Relaxed structures: C2/c LiTa3O8(110) on P2/c InTaO4(110)

1 cell of LiTa3O8(110) on 1 of InTaO4(110), with [001] along [001]; the film is strained by +2.8% and +1.5% in the plane and −1.2% along its normal. The learned potential PET-MAD placed the film on the substrate, for up to three pairs of terminations. DFT then relaxed up to 6 Å on each side of the interface, with the rest of the substrate held and the rest of the film rigid, and the same atoms of each slab alone.

The interface (10 In, 6 Li, 88 O and 28 Ta atoms), relaxed in r2SCAN+rVV10:
132
Lattice="5.1621 0 0 -0.1122 7.5374 0 0 0 56" pbc="T T F"
O 1.35 1.103 7.361
O 1.809 4.595 7.419
In 1.598 6.629 7.999
Ta 1.328 2.865 8.083
O 4.77 3.23 8.503
O 3.45 7.229 8.631
O 2.208 2.599 9.708
O 0.575 6.267 9.807
In 4.051 3.436 10.43
Ta 4.053 7.185 10.366
O 4.887 1.384 10.613
O 3.115 5.309 10.638
O 2.501 0.034 11.412
O 0.684 3.963 11.479
In 1.487 1.865 11.691
Ta 1.463 5.675 11.673
O 4.991 6.632 12.21
O 3.254 2.865 12.376
O 2.209 5.548 13.403
O 0.518 1.784 13.561
Ta 4.04 2.767 14.094
In 3.984 6.556 14.077
O 3.099 0.878 14.318
O 4.79 4.492 14.286
O 2.4 3.117 15.155
O 0.596 7.04 15.188
Ta 1.459 1.229 15.38
In 1.403 4.977 15.397
O 4.981 2.212 15.913
O 3.177 5.985 16.071
O 2.209 1.113 17.113
O 0.406 4.886 17.271
In 3.984 2.121 17.786
Ta 3.928 5.87 17.803
O 4.79 0.058 17.995
O 2.987 3.981 18.028
O 0.596 2.606 18.898
O 2.287 6.22 18.865
In 1.403 0.543 19.106
Ta 1.347 4.332 19.09
O 4.868 5.315 19.622
O 3.177 1.551 19.78
O 2.116 4.225 20.816
O 0.42 0.454 20.984
Ta 3.946 1.443 21.495
In 3.895 5.215 21.508
O 4.702 3.159 21.671
O 2.898 7.068 21.755
O 2.325 1.789 22.567
O 0.499 5.686 22.635
In 1.334 3.634 22.793
Ta 1.266 7.417 22.816
O 4.875 0.885 23.323
O 3.091 4.621 23.528
O 1.922 7.433 24.537
O 0.274 3.369 24.574
In 3.906 0.529 25.089
Ta 4.093 4.472 25.131
O 4.583 6.211 25.372
O 2.718 3.4 26.02
O 3.575 0.871 27.047
O 0.098 4.386 27.131
Ta 1.769 3.54 27.642
O 2.736 5.393 27.824
O 0.897 1.875 27.881
Li 1.798 7.3 27.859
Ta 4.332 1.268 28.717
O 3.486 3.055 28.707
O 5.046 6.884 28.67
Ta 4.345 5.164 28.795
O 0.95 4.219 29.504
O 2.741 0.493 29.572
O 0.141 1.415 30.514
O 3.474 5.142 30.5
Ta 1.824 0.467 31.279
Ta 1.834 4.346 31.277
O 2.708 2.615 31.435
O 1.065 6.261 31.355
O 0.172 3.714 32.118
O 3.481 0.26 32.205
Ta 4.443 2.039 32.441
Li 4.372 5.935 32.457
O 0.9 1.137 32.922
O 2.548 4.865 33.059
O 3.716 2.297 34.156
O 0.202 6.024 34.294
Li 1.891 1.228 34.759
Ta 1.821 5.122 34.775
O 2.783 6.901 35.011
O 0.931 3.447 35.097
O 3.561 4.555 35.791
O 0.033 0.888 35.865
Ta 4.42 6.684 35.948
Ta 4.43 2.804 35.952
O 2.792 2.04 36.736
O 0.981 5.733 36.702
O 0.176 2.941 37.697
O 3.527 6.633 37.663
Ta 1.89 5.869 38.448
O 1.236 0.248 38.535
Ta 1.9 1.989 38.452
O 2.759 4.118 38.609
O 0.227 5.226 39.302
O 3.537 1.772 39.388
Ta 4.498 3.551 39.624
Li 4.428 7.447 39.641
O 0.956 2.649 40.105
O 2.604 6.376 40.242
O 3.771 3.809 41.34
O 0.257 7.536 41.477
Li 1.946 2.74 41.942
Ta 1.877 6.634 41.958
O 2.951 0.875 42.194
O 0.986 4.959 42.28
O 3.607 6.104 43.017
Ta 4.548 0.664 43.119
O 0.089 2.376 43.058
Ta 4.5 4.319 43.21
O 1.034 7.229 43.871
O 2.904 3.601 44.015
O 0.353 4.444 44.826
O 3.773 0.68 44.919
Ta 1.892 7.379 45.512
Ta 2.024 3.603 45.798
O 1.52 1.751 45.908
O 2.882 5.785 45.93
Li 4.711 1.782 46.313
O 0.448 6.877 46.592
O 3.675 3.41 46.689
Ta 4.572 5.214 47.074
O 1.036 4.189 47.305
O 4.031 5.623 48.65

The strained slab of C2/c LiTa3O8(110) alone (6 Li, 48 O and 18 Ta atoms), relaxed in r2SCAN+rVV10:
72
Lattice="5.1621 0 0 -0.1122 7.5374 0 0 0 36" pbc="T T F"
O 2.324 3.056 6.561
O 0.124 4.459 7.894
Ta 1.765 3.459 8.13
O 2.662 5.267 8.523
O 0.747 1.788 8.613
Li 1.63 6.925 8.847
O 3.459 2.884 9.277
O 4.832 6.912 9.294
Ta 4.314 5.066 9.41
Ta 4.448 1.284 9.672
O 2.684 0.454 10.286
O 0.823 4.227 10.377
O 3.438 5.059 11.187
O 0.133 1.442 11.317
Ta 1.834 4.36 11.999
Ta 1.899 0.48 12.079
O 1.087 6.297 12.139
O 2.723 2.569 12.187
O 0.185 3.71 12.918
O 3.495 0.257 13.005
Ta 4.457 2.035 13.241
Li 4.386 5.932 13.257
O 0.914 1.134 13.722
O 2.562 4.861 13.859
O 3.73 2.293 14.956
O 0.216 6.02 15.094
Li 1.905 1.224 15.559
Ta 1.835 5.119 15.575
O 2.797 6.897 15.811
O 0.945 3.444 15.897
O 3.575 4.551 16.591
O 0.047 0.884 16.665
Ta 4.434 6.68 16.748
Ta 4.444 2.8 16.752
O 2.806 2.037 17.536
O 0.995 5.729 17.503
O 0.19 2.937 18.497
O 3.541 6.63 18.463
Ta 1.904 5.865 19.248
O 1.25 0.244 19.335
Ta 1.914 1.986 19.252
O 2.773 4.114 19.409
O 0.241 5.222 20.102
O 3.551 1.768 20.189
Ta 4.512 3.547 20.424
Li 4.442 7.444 20.441
O 0.97 2.645 20.905
O 2.618 6.373 21.043
O 3.785 3.805 22.14
O 0.271 7.532 22.277
Li 1.96 2.736 22.742
Ta 1.89 6.631 22.759
O 2.965 0.871 22.994
O 1 4.955 23.081
O 3.621 6.101 23.818
Ta 4.561 0.661 23.92
O 0.102 2.373 23.858
Ta 4.513 4.315 24.01
O 1.048 7.225 24.671
O 2.918 3.597 24.816
O 0.367 4.44 25.626
O 3.787 0.676 25.719
Ta 1.906 7.375 26.312
Ta 2.038 3.599 26.598
O 1.534 1.747 26.708
O 2.896 5.781 26.73
Li 4.725 1.778 27.113
O 0.462 6.873 27.392
O 3.689 3.406 27.49
Ta 4.585 5.21 27.874
O 1.05 4.185 28.105
O 4.045 5.619 29.451

The interface (10 In, 6 Li, 88 O and 28 Ta atoms), relaxed in r2SCAN+rVV10:
132
Lattice="5.1621 0 0 -0.1122 7.5374 0 0 0 56" pbc="T T F"
O 1.35 1.103 6.82
O 1.809 4.595 6.878
Ta 1.328 2.865 7.542
In 1.598 6.629 7.458
O 4.77 3.23 7.961
O 3.45 7.229 8.09
O 2.208 2.599 9.167
O 0.575 6.267 9.266
Ta 4.053 7.185 9.825
In 4.051 3.436 9.889
O 4.887 1.384 10.071
O 3.115 5.309 10.097
O 2.501 0.034 10.87
O 0.684 3.963 10.938
In 1.487 1.865 11.15
Ta 1.463 5.675 11.132
O 4.991 6.632 11.669
O 3.254 2.865 11.834
O 2.209 5.548 12.862
O 0.518 1.784 13.02
In 3.984 6.556 13.536
Ta 4.04 2.767 13.553
O 4.79 4.492 13.745
O 3.099 0.878 13.777
O 2.4 3.117 14.614
O 0.596 7.04 14.647
Ta 1.459 1.229 14.839
In 1.403 4.977 14.856
O 4.981 2.212 15.371
O 3.177 5.985 15.529
O 2.209 1.113 16.571
O 0.406 4.886 16.729
In 3.984 2.121 17.245
Ta 3.928 5.87 17.262
O 4.79 0.058 17.454
O 2.987 3.981 17.487
O 2.287 6.22 18.324
O 0.596 2.606 18.356
Ta 1.347 4.332 18.548
In 1.403 0.543 18.565
O 4.868 5.315 19.081
O 3.177 1.551 19.239
O 2.111 4.239 20.265
O 0.384 0.438 20.45
In 3.896 5.254 20.933
Ta 3.914 1.414 20.975
O 4.68 3.135 21.17
O 2.862 7.076 21.222
O 2.257 1.793 21.994
O 0.468 5.709 22.129
In 1.307 3.658 22.218
Ta 1.231 7.455 22.317
O 4.82 0.829 22.858
O 3.102 4.617 22.854
O 1.897 7.474 24.035
O 0.546 3.641 24.191
Ta 3.965 4.233 24.459
In 3.892 0.416 24.737
O 3.159 2.636 24.981
O 3.946 5.877 25.323
Li 1.369 2.386 25.488
O 0.024 1.091 26.247
O 3.035 2.363 27.633
Ta 4.644 1.415 27.99
O 0.484 3.118 28.178
O 3.517 7.335 28.336
O 1.176 0.787 28.993
O 2.49 4.867 29.002
Ta 2.068 3.05 29.169
Ta 2.066 6.714 29.412
O 3.797 2.127 30.043
O 0.345 6.016 30.112
O 1.194 2.996 30.906
O 2.924 6.916 31.053
Ta 4.736 2.302 31.746
Ta 4.686 5.95 31.814
O 3.985 4.218 31.86
O 0.467 0.548 31.957
O 3.093 1.665 32.656
O 1.129 5.749 32.742
Li 2.132 3.886 32.995
Ta 2.091 7.527 32.978
O 3.71 6.625 33.459
O 0.308 2.816 33.597
O 1.476 0.247 34.694
O 3.124 3.975 34.831
Ta 4.743 3.073 35.312
Li 4.701 6.716 35.296
O 0.543 4.852 35.548
O 3.852 1.398 35.635
O 1.321 2.506 36.328
O 2.842 6.376 36.403
Ta 2.19 0.754 36.489
Ta 2.179 4.634 36.486
O 3.903 3.684 37.24
O 0.44 7.529 37.273
O 3.098 0.891 38.234
O 1.287 4.584 38.201
Ta 4.811 3.82 38.985
Ta 4.71 7.477 38.989
O 0.519 2.069 39.146
O 4.046 5.736 39.072
O 3.149 3.176 39.839
O 1.184 7.26 39.926
Ta 2.258 1.502 40.162
Li 2.188 5.398 40.178
O 3.877 0.6 40.643
O 0.363 4.327 40.78
O 1.531 1.759 41.877
O 3.179 5.486 42.015
Li 4.868 0.691 42.48
Ta 4.798 4.585 42.496
O 0.598 6.363 42.732
O 3.908 2.91 42.818
O 1.367 4.025 43.527
O 3.029 0.365 43.599
Ta 2.274 2.286 43.737
Ta 2.206 6.182 43.659
O 3.945 5.183 44.407
O 0.667 1.554 44.581
O 3.231 2.427 45.432
O 1.389 6.121 45.362
Ta 4.822 5.387 46.042
Ta 4.91 1.527 46.286
O 0.672 3.808 46.459
O 4.412 7.249 46.459
O 3.408 4.819 47.179
O 1.282 1.51 47.368
Ta 2.338 3.223 47.558
O 3.948 2.19 47.905
Li 0.243 2.284 49.066
O 1.662 3.494 49.171

The strained slab of C2/c LiTa3O8(110) alone (6 Li, 48 O and 18 Ta atoms), relaxed in r2SCAN+rVV10:
72
Lattice="5.1621 0 0 -0.1122 7.5374 0 0 0 36" pbc="T T F"
O 0.22 1.097 6.579
Li 1.627 2.339 6.655
O 3.098 2.403 7.824
Ta 4.702 1.375 8.19
O 0.599 3.095 8.373
O 3.531 7.312 8.563
O 1.219 0.799 9.288
O 2.528 4.874 9.291
Ta 2.133 3.058 9.453
Ta 2.109 6.737 9.683
O 3.82 2.164 10.303
O 0.379 6.023 10.373
O 1.219 3.029 11.157
O 2.973 6.949 11.32
Ta 4.765 2.325 12.009
O 4.017 4.24 12.13
Ta 4.724 5.97 12.074
O 0.504 0.575 12.216
O 3.13 1.688 12.919
O 1.166 5.772 13.005
Ta 2.24 0.013 13.241
Li 2.169 3.909 13.258
O 3.747 6.648 13.722
O 0.345 2.838 13.859
O 1.513 0.271 14.957
O 3.161 3.998 15.094
Ta 4.78 3.096 15.575
Li 4.738 6.739 15.559
O 0.58 4.875 15.811
O 3.889 1.421 15.897
O 1.358 2.529 16.591
Ta 2.217 4.657 16.748
O 2.879 6.399 16.665
Ta 2.227 0.777 16.752
O 0.589 0.014 17.536
O 3.94 3.707 17.503
O 3.135 0.914 18.497
O 1.324 4.607 18.463
Ta 4.848 3.843 19.248
O 4.083 5.759 19.335
Ta 4.747 7.5 19.252
O 0.556 2.092 19.409
O 3.186 3.2 20.102
O 1.221 7.283 20.189
Ta 2.295 1.525 20.424
Li 2.225 5.421 20.441
O 3.914 0.623 20.906
O 0.4 4.35 21.043
O 1.568 1.782 22.14
O 3.216 5.509 22.277
Li 4.905 0.714 22.742
Ta 4.835 4.608 22.759
O 0.635 6.386 22.994
O 3.945 2.933 23.081
O 1.404 4.048 23.79
O 3.066 0.388 23.861
Ta 2.243 6.205 23.922
Ta 2.311 2.309 24
O 3.982 5.206 24.67
O 0.704 1.577 24.844
O 1.426 6.144 25.625
O 3.268 2.45 25.695
Ta 4.859 5.41 26.305
Ta 4.947 1.55 26.549
O 0.709 3.831 26.722
O 4.449 7.272 26.722
O 3.445 4.842 27.442
O 1.319 1.533 27.631
Ta 2.375 3.246 27.821
O 3.985 2.213 28.168
Li 0.28 2.307 29.329
O 1.699 3.517 29.433
